Relaxed structures: P4132 Ta3Al2C(100) on P42/mnm MgSb2O6(001)

2 cells of Ta3Al2C(100) on 5 of MgSb2O6(001), with [01-1] along [120]; the film is strained by +4.4% and +4.4% in the plane and −2.8% along its normal. The learned potential PET-MAD placed the film on the substrate, for up to three pairs of terminations. DFT then relaxed up to 6 Å on each side of the interface, with the rest of the substrate held and the rest of the film rigid, and the same atoms of each slab alone.

The interface (28 Al, 14 C, 20 Mg, 120 O, 40 Sb and 42 Ta atoms), relaxed in r2SCAN+rVV10:
264
Lattice="4.6503 9.3006 0 -9.3006 4.6503 0 0 0 43.2" pbc="T T F"
O -5.927 3.37 6.601
O -1.277 3.37 6.601
O -8.02 5.928 6.604
O -3.37 5.928 6.604
O 1.28 5.928 6.604
O -5.927 8.02 6.601
O -1.277 8.02 6.601
O 3.373 8.02 6.601
O -3.37 10.578 6.604
O 1.28 10.578 6.604
Sb 0 0 7.04
Sb -4.65 4.65 7.04
Sb 0 4.65 7.04
Sb -4.65 9.3 7.04
Sb 0 9.3 7.04
Mg -2.326 2.324 8.215
Mg -6.976 6.974 8.215
Mg -2.326 6.974 8.215
Mg 2.325 6.974 8.215
Mg -2.326 11.624 8.215
O -0.915 0.913 8.516
O -3.736 3.735 8.516
O 0.914 3.735 8.516
O -5.565 5.564 8.516
O -0.915 5.564 8.516
O -3.736 8.385 8.516
O 0.914 8.385 8.516
O -5.565 10.214 8.516
O -0.915 10.214 8.516
O -3.736 13.035 8.516
O -6.056 3.246 10.012
O -1.405 3.246 10.012
O -7.896 6.054 10.013
O -3.246 6.054 10.013
O 1.405 6.054 10.013
O -6.056 7.896 10.012
O -1.405 7.896 10.012
O 3.245 7.897 10.012
O -3.246 10.704 10.013
O 1.405 10.704 10.013
Sb -9.299 4.649 10.052
Sb -4.649 4.649 10.052
Sb 0.001 4.649 10.052
Sb -4.649 9.299 10.052
Sb 0.001 9.299 10.052
O -0.921 0.924 11.517
Sb -2.325 2.325 11.511
O -3.727 3.727 11.518
O 0.923 3.727 11.518
O -5.572 5.574 11.517
O -0.921 5.574 11.517
Sb -6.975 6.975 11.511
Sb -2.325 6.975 11.511
Sb 2.326 6.975 11.511
O -3.727 8.378 11.518
O 0.923 8.378 11.518
O -5.572 10.225 11.517
O -0.921 10.225 11.517
Sb -2.325 11.625 11.511
O -3.727 13.028 11.518
Mg 0 0 13.08
O -6.087 3.213 13.08
O -1.437 3.213 13.08
Mg -4.65 4.65 13.08
Mg 0 4.65 13.08
O -7.864 6.087 13.08
O -3.213 6.087 13.08
O 1.437 6.087 13.08
O -6.087 7.864 13.08
O -1.437 7.864 13.08
O 3.213 7.864 13.08
Mg -4.65 9.301 13.08
Mg 0 9.301 13.08
O -3.213 10.737 13.08
O 1.437 10.737 13.08
Sb -2.325 2.325 14.631
Sb -6.975 6.975 14.631
Sb -2.325 6.975 14.631
Sb 2.325 6.975 14.631
Sb -2.325 11.626 14.631
O -0.921 0.921 14.666
O -3.729 3.729 14.666
O 0.921 3.729 14.666
O -5.571 5.571 14.666
O -0.921 5.571 14.666
O -3.729 8.38 14.666
O 0.921 8.38 14.666
O -5.571 10.221 14.666
O -0.921 10.221 14.666
O -3.729 13.03 14.666
O -6.055 3.246 16.122
O -1.404 3.246 16.122
O -7.896 6.055 16.122
O -3.246 6.055 16.122
O 1.404 6.055 16.122
O -6.055 7.896 16.122
O -1.404 7.896 16.122
O 3.246 7.896 16.122
O -3.246 10.705 16.122
O 1.404 10.705 16.122
Sb 0 0 16.157
Sb -4.65 4.65 16.157
Sb 0 4.65 16.157
Sb -4.65 9.301 16.157
Sb 0 9.301 16.157
O -0.888 0.888 17.707
Mg -2.325 2.325 17.707
O -3.762 3.762 17.707
O 0.888 3.762 17.707
O -5.539 5.539 17.707
O -0.888 5.539 17.707
Mg -6.975 6.975 17.707
Mg -2.325 6.975 17.707
Mg 2.325 6.975 17.707
O -3.762 8.412 17.707
O 0.888 8.412 17.707
O -5.539 10.189 17.707
O -0.888 10.189 17.707
Mg -2.325 11.626 17.707
O -3.762 13.063 17.707
Sb 0.008 0.015 19.245
O -6.069 3.249 19.293
O -1.413 3.274 19.258
Sb -4.662 4.654 19.268
Sb 0.007 4.653 19.257
O -3.24 6.039 19.306
O -7.896 6.071 19.316
O 1.392 6.064 19.28
O -6.025 7.859 19.305
O -1.381 7.869 19.308
O 3.266 7.896 19.279
Sb -4.652 9.289 19.254
Sb -0.005 9.29 19.26
O -3.288 10.732 19.293
O 1.368 10.723 19.271
O -0.952 0.977 20.706
Sb -2.357 2.37 20.715
Sb 2.343 6.967 20.749
O -3.682 8.383 20.74
O -5.618 10.153 20.745
O -0.987 10.215 20.743
O -3.782 3.716 20.77
O 0.947 3.711 20.764
O -5.57 5.537 20.795
O -0.903 5.541 20.778
Sb -2.312 6.949 20.798
Sb -6.937 6.956 20.819
O 0.95 8.429 20.773
Sb -2.364 11.649 20.774
O -3.717 13.105 20.756
O 3.386 7.834 22.22
Mg -0.073 0.168 22.289
O -1.504 3.276 22.254
O -3.248 6.042 22.303
O 1.412 6.187 22.305
Mg -4.618 9.206 22.331
O -3.388 10.804 22.269
O 1.346 10.757 22.269
O -6.148 3.178 22.363
Mg 0.104 4.578 22.366
O -7.778 6.029 22.414
O -6.046 7.814 22.368
O -1.337 7.784 22.366
Mg -0.174 9.416 22.362
Mg -4.698 4.597 22.508
Sb -2.401 2.295 23.776
Sb 2.152 7.472 23.758
O -3.529 8.34 23.836
Sb -2.856 11.968 23.849
O -0.839 1.013 23.878
Sb -2.206 6.72 23.924
Sb -6.856 6.838 24.051
O 0.621 3.682 24.243
O -3.705 3.832 24.18
O -1.628 10.433 24.307
O -6.284 10.357 24.403
O -5.727 5.202 24.461
O 0.904 10.264 24.842
O 0.579 6.229 24.872
Al 1.604 4.793 25.301
O 3.935 7.953 25.252
Ta -0.347 2.271 25.51
Ta -2.997 9.131 25.513
Al -0.581 10.935 25.681
C -8.064 5.696 25.923
Ta -3.006 3.939 26.056
C -1.335 8.058 26.058
Ta -5.333 10.826 26.183
Ta -6.247 4.751 26.388
Al -5.449 7.919 26.448
Al 1.774 10.119 26.421
Ta 0.424 7.095 26.604
Ta 4.362 8.927 26.998
Ta -2.709 6.618 27.185
Al -0.546 4.571 27.346
Al -2.8 11.517 27.287
C -4.174 4.938 27.518
C 2.788 7.21 27.611
Ta -7.962 6.77 27.845
Ta -1.048 9.203 27.916
Al -1.58 2.28 28.072
Al -3.976 9.249 28.149
Ta -4.689 2.786 28.162
Ta 2.206 5.074 28.185
Ta -5.271 6.333 28.794
Ta 1.739 8.691 28.782
Al -7.339 4.211 29.013
Al -0.417 6.538 29.114
Ta -2.758 4.689 29.399
C -6.937 7.855 29.42
C 0.067 10.204 29.421
Ta -5.06 11.67 29.372
Al -0.331 0.676 29.737
Al -2.691 7.677 29.781
Ta 0.174 3.735 29.99
Ta -2.148 10.756 29.997
Ta -3.095 1.957 30.562
Ta -5.449 8.94 30.566
Al -5.333 4.064 30.758
Al 1.643 6.389 30.758
C -1.758 3.694 31.121
Ta -7.198 6.416 31.12
Ta -0.222 8.741 31.12
C -4.084 10.669 31.121
Al -4.183 6.348 31.479
Al 2.792 8.673 31.479
Ta -1.165 5.826 31.681
Ta -3.491 12.801 31.681
Ta -0.64 2.118 32.234
Ta -2.965 9.093 32.234
Al 1.492 4.38 32.47
Al -0.833 11.355 32.47
Ta -3.139 3.903 32.845
C -8.18 5.357 32.835
C -1.205 7.682 32.835
Ta -5.464 10.878 32.845
Al -5.521 7.894 33.191
Al 1.454 10.219 33.191
Ta -6.008 4.871 33.436
Ta 0.967 7.196 33.436
Ta -2.847 6.65 33.953
Ta 4.129 8.975 33.953
Al -0.523 4.519 34.157
Al -2.848 11.494 34.157
Ta -8.023 6.799 34.439
Ta -1.048 9.124 34.439
C -4.226 4.899 34.653
C 2.75 7.224 34.653
Al -1.726 2.281 34.966
Al -4.051 9.256 34.966
Ta -4.664 2.704 35.107
Ta 2.312 5.029 35.107
Ta -5.367 6.67 35.656
Ta 1.609 8.996 35.656
Al -7.195 4.047 36.021
Ta -2.65 4.784 35.958
Al -0.22 6.372 36.021
Ta -4.975 11.759 35.958
C -7.086 7.757 36.193
C -0.11 10.082 36.193
Al -0.323 0.688 36.543
Al -2.648 7.663 36.543
Ta 0.302 3.567 36.625
Ta -2.023 10.542 36.625

The strained slab of P4132 Ta3Al2C(100) alone (28 Al, 14 C and 42 Ta atoms), relaxed in r2SCAN+rVV10:
84
Lattice="4.6503 9.3006 0 -9.3006 4.6503 0 0 0 25.6" pbc="T T F"
Ta -0.455 2.157 7.287
Al 1.492 4.407 7.3
Ta -2.78 9.133 7.287
Al -0.834 11.383 7.3
C -8.238 5.559 7.713
C -1.262 7.884 7.713
Al -5.358 7.882 7.899
Al 1.618 10.207 7.899
Ta -3.171 3.786 7.961
Ta -5.496 10.761 7.961
Ta -6.321 4.826 8.257
Ta 0.654 7.151 8.257
Ta -2.771 6.601 8.771
Ta 4.204 8.927 8.771
Al -0.6 4.565 8.933
Al -2.925 11.541 8.933
C -4.249 4.95 9.268
C 2.726 7.275 9.268
Ta -8.046 6.884 9.46
Ta -1.07 9.21 9.46
Al -1.684 2.257 9.756
Al -4.009 9.232 9.756
Ta -4.793 2.795 9.965
Ta 2.182 5.12 9.965
Ta -5.305 6.388 10.479
Ta 1.67 8.713 10.479
Al -7.393 4.216 10.721
Al -0.417 6.541 10.721
Ta -2.782 4.696 11.063
C -6.966 7.86 11.092
C 0.01 10.185 11.092
Ta -5.107 11.671 11.063
Al -0.379 0.709 11.424
Al -2.704 7.684 11.424
Ta 0.135 3.753 11.662
Ta -2.19 10.729 11.662
Ta -3.121 1.975 12.258
Ta -5.447 8.95 12.258
Al -5.369 4.079 12.438
Al 1.606 6.404 12.438
C -1.795 3.709 12.801
Ta -7.234 6.431 12.8
Ta -0.259 8.757 12.8
C -4.12 10.685 12.801
Al -4.22 6.363 13.159
Al 2.756 8.688 13.159
Ta -1.202 5.841 13.361
Ta -3.527 12.816 13.361
Ta -0.676 2.133 13.914
Ta -3.002 9.109 13.914
Al 1.456 4.395 14.15
Al -0.869 11.37 14.15
Ta -3.176 3.918 14.525
C -8.217 5.372 14.515
C -1.241 7.698 14.515
Ta -5.501 10.894 14.525
Al -5.558 7.909 14.871
Al 1.418 10.235 14.871
Ta -6.045 4.886 15.116
Ta 0.931 7.212 15.116
Ta -2.883 6.665 15.633
Ta 4.092 8.991 15.633
Al -0.559 4.534 15.837
Al -2.885 11.509 15.837
Ta -8.06 6.815 16.119
Ta -1.084 9.14 16.119
C -4.262 4.914 16.333
C 2.713 7.239 16.333
Al -1.763 2.296 16.646
Al -4.088 9.272 16.646
Ta -4.7 2.719 16.787
Ta 2.275 5.044 16.787
Ta -5.403 6.686 17.336
Ta 1.572 9.011 17.336
Ta -2.687 4.799 17.638
Ta -5.012 11.774 17.638
Al -7.232 4.063 17.701
Al -0.256 6.388 17.701
C -7.122 7.772 17.873
C -0.147 10.098 17.873
Al -0.36 0.704 18.223
Al -2.685 7.679 18.223
Ta 0.266 3.582 18.305
Ta -2.059 10.557 18.305

The interface (28 Al, 14 C, 20 Mg, 120 O, 40 Sb and 42 Ta atoms), relaxed in r2SCAN+rVV10:
264
Lattice="4.6503 9.3006 0 -9.3006 4.6503 0 0 0 43.2" pbc="T T F"
O -5.927 3.37 6.609
O -1.277 3.37 6.609
O -8.02 5.928 6.613
O -3.37 5.928 6.613
O 1.28 5.928 6.613
O -5.927 8.02 6.609
O -1.277 8.02 6.609
O 3.373 8.02 6.609
O -3.37 10.578 6.613
O 1.28 10.578 6.613
Sb 0 0 7.049
Sb -4.65 4.65 7.049
Sb 0 4.65 7.049
Sb -4.65 9.3 7.049
Sb 0 9.3 7.049
Mg -2.326 2.324 8.223
Mg -6.976 6.974 8.223
Mg -2.326 6.974 8.223
Mg 2.325 6.974 8.223
Mg -2.326 11.624 8.223
O -0.915 0.913 8.525
O -3.736 3.735 8.525
O 0.914 3.735 8.525
O -5.565 5.564 8.525
O -0.915 5.564 8.525
O -3.736 8.385 8.525
O 0.914 8.385 8.525
O -5.565 10.214 8.525
O -0.915 10.214 8.525
O -3.736 13.035 8.525
O -6.056 3.246 10.021
O -1.405 3.246 10.021
O -7.896 6.054 10.022
O -3.246 6.054 10.022
O 1.405 6.054 10.022
O -6.056 7.896 10.021
O -1.405 7.896 10.021
O 3.245 7.897 10.021
O -3.246 10.704 10.022
O 1.405 10.704 10.022
Sb -9.299 4.649 10.061
Sb -4.649 4.649 10.061
Sb 0.001 4.649 10.061
Sb -4.649 9.299 10.061
Sb 0.001 9.299 10.061
O -0.921 0.924 11.526
Sb -2.325 2.325 11.52
O -3.727 3.727 11.527
O 0.923 3.727 11.527
O -5.572 5.574 11.526
O -0.921 5.574 11.526
Sb -6.975 6.975 11.52
Sb -2.325 6.975 11.52
Sb 2.326 6.975 11.52
O -3.727 8.378 11.527
O 0.923 8.378 11.527
O -5.572 10.225 11.526
O -0.921 10.225 11.526
Sb -2.325 11.625 11.52
O -3.727 13.028 11.527
Mg 0 0 13.089
O -6.087 3.213 13.089
O -1.437 3.213 13.089
Mg -4.65 4.65 13.089
Mg 0 4.65 13.089
O -7.864 6.087 13.089
O -3.213 6.087 13.089
O 1.437 6.087 13.089
O -6.087 7.864 13.089
O -1.437 7.864 13.089
O 3.213 7.864 13.089
Mg -4.65 9.301 13.089
Mg 0 9.301 13.089
O -3.213 10.737 13.089
O 1.437 10.737 13.089
Sb -2.325 2.325 14.639
Sb -6.975 6.975 14.639
Sb -2.325 6.975 14.639
Sb 2.325 6.975 14.639
Sb -2.325 11.626 14.639
O -0.921 0.921 14.675
O -3.729 3.729 14.675
O 0.921 3.729 14.675
O -5.571 5.571 14.675
O -0.921 5.571 14.675
O -3.729 8.38 14.675
O 0.921 8.38 14.675
O -5.571 10.221 14.675
O -0.921 10.221 14.675
O -3.729 13.03 14.675
O -6.055 3.246 16.131
O -1.404 3.246 16.131
O -7.896 6.055 16.131
O -3.246 6.055 16.131
O 1.404 6.055 16.131
O -6.055 7.896 16.131
O -1.404 7.896 16.131
O 3.246 7.896 16.131
O -3.246 10.705 16.131
O 1.404 10.705 16.131
Sb 0 0 16.166
Sb -4.65 4.65 16.166
Sb 0 4.65 16.166
Sb -4.65 9.301 16.166
Sb 0 9.301 16.166
O -0.888 0.888 17.716
Mg -2.325 2.325 17.716
O -3.762 3.762 17.716
O 0.888 3.762 17.716
O -5.539 5.539 17.716
O -0.888 5.539 17.716
Mg -6.975 6.975 17.716
Mg -2.325 6.975 17.716
Mg 2.325 6.975 17.716
O -3.762 8.412 17.716
O 0.888 8.412 17.716
O -5.539 10.189 17.716
O -0.888 10.189 17.716
Mg -2.325 11.626 17.716
O -3.762 13.063 17.716
Sb -4.66 9.287 19.23
O -6.044 3.257 19.284
O -1.421 3.268 19.286
Sb -4.638 4.67 19.265
Sb -0.008 4.653 19.285
O -7.912 6.044 19.293
O -3.23 6.064 19.341
O 1.38 6.07 19.311
O -6.053 7.877 19.299
O -1.409 7.924 19.322
O 3.243 7.885 19.327
Sb 0.008 9.299 19.262
Sb 4.639 9.289 19.286
O -3.242 10.69 19.285
O 1.413 10.688 19.278
O -3.74 8.372 20.722
O -5.601 10.22 20.687
Sb -2.308 11.625 20.737
O -0.897 0.899 20.784
Sb -2.32 2.308 20.757
O -3.75 3.719 20.761
O 0.929 3.761 20.768
O -5.611 5.558 20.761
O -0.891 5.637 20.813
Sb -7.028 6.968 20.772
Sb -2.306 7.013 20.831
Sb 2.309 6.955 20.804
O 0.935 8.371 20.773
O -0.859 10.264 20.775
O -3.704 13.025 20.796
O -1.341 3.294 22.152
Mg -4.731 9.288 22.162
O -3.245 10.64 22.208
Mg -4.667 4.66 22.335
O -6.138 7.897 22.281
O 1.626 10.747 22.343
O -6.129 3.133 22.398
O 1.49 5.985 22.422
O -7.945 6.13 22.392
O -3.208 6.229 22.409
O 3.29 7.753 22.376
O -1.421 8.018 22.379
Mg 0.169 9.383 22.369
Mg -0.137 4.81 22.556
Mg -4.581 13.834 22.573
Sb -1.677 2.32 23.824
O -5.628 5.695 23.809
O 0.965 8.326 23.809
Sb -2.453 11.425 23.814
Sb -6.986 7.041 23.882
Sb 2.346 6.974 23.943
O -5.247 9.935 23.859
Sb -2.341 7.277 24.02
O -3.884 3.99 24.059
O -0.786 0.673 24.307
O 0.032 3.466 24.25
O -3.765 12.75 24.291
O -1.148 5.755 24.382
O -0.083 10.405 24.577
Al -4.49 5.369 25.069
Al 0.963 9.133 25.371
Ta -3.743 2.687 25.505
Ta -5.357 9.636 25.692
O -5.206 7.665 25.901
Ta 0.696 3.277 26.119
Al -4.204 12.348 26.071
Al -1.586 5.32 26.154
Ta -1.617 10.227 26.166
Ta -1.182 0.758 26.613
C 2.079 4.877 26.704
Ta -3.332 7.633 26.728
C -5.299 2.666 26.841
Al -7.466 5.413 26.994
Ta 2.432 7.142 27.017
Al -0.436 7.662 27.061
Ta -4.432 4.568 27.493
Ta -6.139 7.889 27.84
Al -1.831 3.298 27.852
Ta 0.792 10.365 27.937
Al -4.001 10.32 27.974
Ta 0.617 5.135 28.344
C 2.518 9.043 28.296
C -4.369 6.628 28.406
Ta -1.835 12.071 28.549
Al 0.478 2.19 28.73
Al -1.772 9.11 28.776
Ta -2.243 6.101 28.921
Ta -4.706 13.118 28.874
Ta 1.023 7.869 29.511
Ta -6.056 5.541 29.552
Al -6.103 10.46 29.678
Al -3.736 3.407 29.799
Ta -1.914 1.122 30.104
C -7.475 3.866 30.129
C -0.387 6.164 30.095
Ta -4.252 8.075 30.095
Al -7.263 8.163 30.453
Al -0.318 10.472 30.51
Ta -0.938 4.003 30.644
Ta -3.368 10.975 30.687
Ta -8.497 5.396 31.256
Ta -1.522 7.721 31.256
Al -3.635 5.497 31.456
Al 3.34 7.822 31.456
C -0.94 2.096 31.819
Ta -5.987 3.632 31.819
Ta 0.988 5.957 31.819
C -3.265 9.071 31.819
Al -5.905 6.649 32.153
Al 1.07 8.975 32.153
Ta -3.071 2.67 32.369
Ta -5.396 9.645 32.369
Ta 0.637 3.186 33.003
Ta -1.689 10.162 33.003
Al -1.632 5.303 33.154
Al -3.957 12.278 33.154
Ta -1.13 0.696 33.502
C -4.965 2.626 33.517
C 2.011 4.951 33.517
Ta -3.455 7.671 33.502
Al -7.454 5.306 33.88
Al -0.478 7.631 33.88
Ta -4.381 4.755 34.017
Ta 2.595 7.081 34.017
Ta -6.239 8.025 34.694
Ta 0.736 10.35 34.694
Al -1.711 3.333 34.921
Al -4.036 10.308 34.921
Ta 0.56 5.27 35.087
C -4.482 6.654 35.093
C 2.494 8.979 35.093
Ta -1.765 12.245 35.087
Al 0.62 1.967 35.788
Ta -2.48 6.044 35.837
Al -1.706 8.942 35.788
Ta -4.805 13.02 35.837
C -7.567 4.554 36.075
C -0.591 6.879 36.075
Ta -5.747 5.504 36.347
Ta 1.228 7.829 36.347
Al -3.905 3.372 36.528
Al -6.23 10.347 36.528
Ta -1.984 1.099 36.614
Ta -4.309 8.074 36.614

The strained slab of P4132 Ta3Al2C(100) alone (28 Al, 14 C and 42 Ta atoms), relaxed in r2SCAN+rVV10:
84
Lattice="4.6503 9.3006 0 -9.3006 4.6503 0 0 0 25.6" pbc="T T F"
Al -5.758 6.73 7.176
Al 1.217 9.055 7.176
Ta -3.066 2.404 7.491
Ta -5.391 9.38 7.491
Ta 0.791 3.217 7.977
Al -1.731 5.035 8.004
Ta -1.534 10.193 7.977
Al -4.056 12.01 8.003
C -5.01 2.602 8.343
C 1.965 4.927 8.343
Ta -1.12 0.67 8.607
Al -7.435 5.226 8.649
Ta -3.445 7.646 8.607
Al -0.46 7.551 8.649
Ta -4.429 4.635 8.976
Ta 2.547 6.96 8.976
Ta -6.202 8.044 9.707
Ta 0.773 10.37 9.707
Al -1.732 3.187 9.789
Al -4.057 10.162 9.789
Ta 0.585 5.082 10.115
C -4.498 6.626 10.113
C 2.478 8.951 10.113
Ta -1.741 12.057 10.115
Al 0.563 2.076 10.504
Al -1.762 9.051 10.504
Ta -2.332 6.006 10.681
Ta -4.657 12.981 10.681
Ta -5.988 5.487 11.291
Ta 0.987 7.813 11.291
Al -3.784 3.434 11.496
Al -6.11 10.409 11.496
C -7.385 3.791 11.836
C -0.41 6.116 11.836
Ta -1.897 1.052 11.872
Ta -4.222 8.028 11.872
Al -7.273 8.12 12.263
Al -0.297 10.445 12.263
Ta -0.973 3.974 12.431
Ta -3.298 10.95 12.431
Ta -8.471 5.354 13.016
Ta -1.496 7.68 13.016
Al -3.609 5.455 13.216
Al 3.366 7.78 13.216
C -0.914 2.054 13.579
Ta -5.961 3.59 13.578
Ta 1.014 5.916 13.578
C -3.239 9.03 13.579
Al -5.879 6.608 13.913
Al 1.096 8.933 13.913
Ta -3.045 2.628 14.128
Ta -5.37 9.603 14.128
Ta 0.662 3.144 14.763
Ta -1.663 10.12 14.763
Al -1.606 5.261 14.914
Al -3.931 12.236 14.914
Ta -1.104 0.654 15.261
C -4.939 2.584 15.276
C 2.037 4.91 15.276
Ta -3.429 7.629 15.261
Al -7.428 5.265 15.639
Al -0.452 7.59 15.639
Ta -4.355 4.714 15.776
Ta 2.62 7.039 15.776
Ta -6.213 7.984 16.453
Ta 0.762 10.309 16.453
Al -1.685 3.291 16.68
Al -4.01 10.266 16.68
Ta 0.586 5.229 16.847
Ta -1.739 12.204 16.847
C -4.456 6.612 16.853
C 2.52 8.937 16.853
Al 0.646 1.925 17.548
Al -1.68 8.9 17.548
Ta -2.454 6.003 17.596
Ta -4.779 12.978 17.596
C -7.541 4.512 17.835
C -0.565 6.838 17.835
Ta -5.721 5.462 18.107
Ta 1.254 7.787 18.107
Al -3.879 3.33 18.288
Al -6.205 10.306 18.288
Ta -1.958 1.057 18.373
Ta -4.283 8.033 18.373
